Relaxed structures: Si0.40625Ge0.59375/Si0.9375Sn0.0625 on Si(001)

Each layer is strained to the substrate's lattice, and an alloy is one quasirandom cell.

A superlattice of the two layers (Ge29Si65Sn2), relaxed in r2SCAN:
96
Lattice="7.682 0 0 0 7.682 0 0 0 33.5754" pbc="T T T"
Si 3.85 3.839 0.626
Si 3.833 0.002 0.656
Ge 7.676 3.859 0.651
Si 0.012 7.665 0.684
Si 1.93 7.673 2.029
Ge 5.755 0.011 2.078
Ge 1.957 3.849 2.058
Ge 5.728 3.827 2.088
Ge 1.922 1.883 3.465
Si 5.76 1.917 3.493
Ge 1.957 5.799 3.49
Ge 5.728 5.762 3.544
Ge 3.864 1.908 4.908
Ge 7.659 1.911 4.915
Ge 0.019 5.769 4.943
Si 3.825 5.774 4.947
Ge 3.812 3.859 6.343
Ge 7.68 0.005 6.413
Ge 0.03 3.834 6.383
Ge 3.843 7.664 6.374
Si 1.938 0.026 7.792
Si 1.935 3.813 7.796
Ge 5.749 3.87 7.802
Si 5.744 7.656 7.797
Si 1.957 1.917 9.172
Ge 5.728 1.887 9.202
Ge 1.953 5.764 9.173
Si 5.731 5.796 9.204
Ge 0.038 1.887 10.587
Si 3.807 1.913 10.608
Si 3.86 5.77 10.611
Ge 7.661 5.797 10.59
Si 0.03 0 12.028
Si 3.812 0.003 11.98
Si 3.843 3.839 11.954
Ge 7.678 3.842 12.006
Ge 5.75 0.03 13.384
Ge 5.718 3.811 13.421
Ge 1.961 3.853 13.402
Si 1.933 7.672 13.386
Ge 1.929 1.89 14.812
Si 5.749 1.907 14.832
Ge 1.955 5.795 14.844
Ge 5.726 5.774 14.839
Ge 3.866 1.903 16.268
Ge 7.654 1.911 16.25
Si 3.846 5.778 16.28
Ge 7.676 5.77 16.272
Si 3.853 3.866 17.63
Si 7.675 0.003 17.687
Si 7.668 3.837 17.655
Si 3.846 7.656 17.676
Si 1.928 3.845 18.967
Si 5.751 3.85 19.027
Si 1.924 7.677 19.033
Si 5.755 7.673 19.048
Si 1.938 1.953 20.343
Si 5.741 1.925 20.39
Si 1.917 5.726 20.367
Si 5.76 5.756 20.42
Si 0.021 1.946 21.688
Si 3.816 1.944 21.758
Si 0.021 5.733 21.758
Si 3.814 5.734 21.762
Si 0.111 0.032 23.013
Si 3.72 0 23.067
Si 0.003 3.802 23.127
Si 3.837 3.838 23.177
Si 1.89 0.03 24.511
Sn 5.779 0.026 24.527
Si 1.896 3.817 24.521
Si 5.786 3.805 24.528
Si 1.803 5.764 25.822
Si 1.914 1.928 25.94
Si 5.889 5.634 25.939
Si 5.759 2.039 26.058
Si 0.024 1.945 27.361
Si 3.812 1.955 27.368
Si 0.035 5.737 27.352
Sn 3.816 5.739 27.351
Si 0.005 0.002 28.704
Si 3.84 0.12 28.802
Si 0.037 3.839 28.758
Si 3.812 3.73 28.871
Si 1.904 0.023 30.119
Si 5.782 0.025 30.108
Si 5.79 3.82 30.135
Si 1.896 3.821 30.193
Si 1.892 1.901 31.534
Si 5.794 1.909 31.513
Si 1.925 5.781 31.491
Si 5.759 5.775 31.464
Si 7.675 5.799 32.835
Si 3.847 1.909 32.853
Si 7.68 1.885 32.901
Si 3.851 5.772 32.854
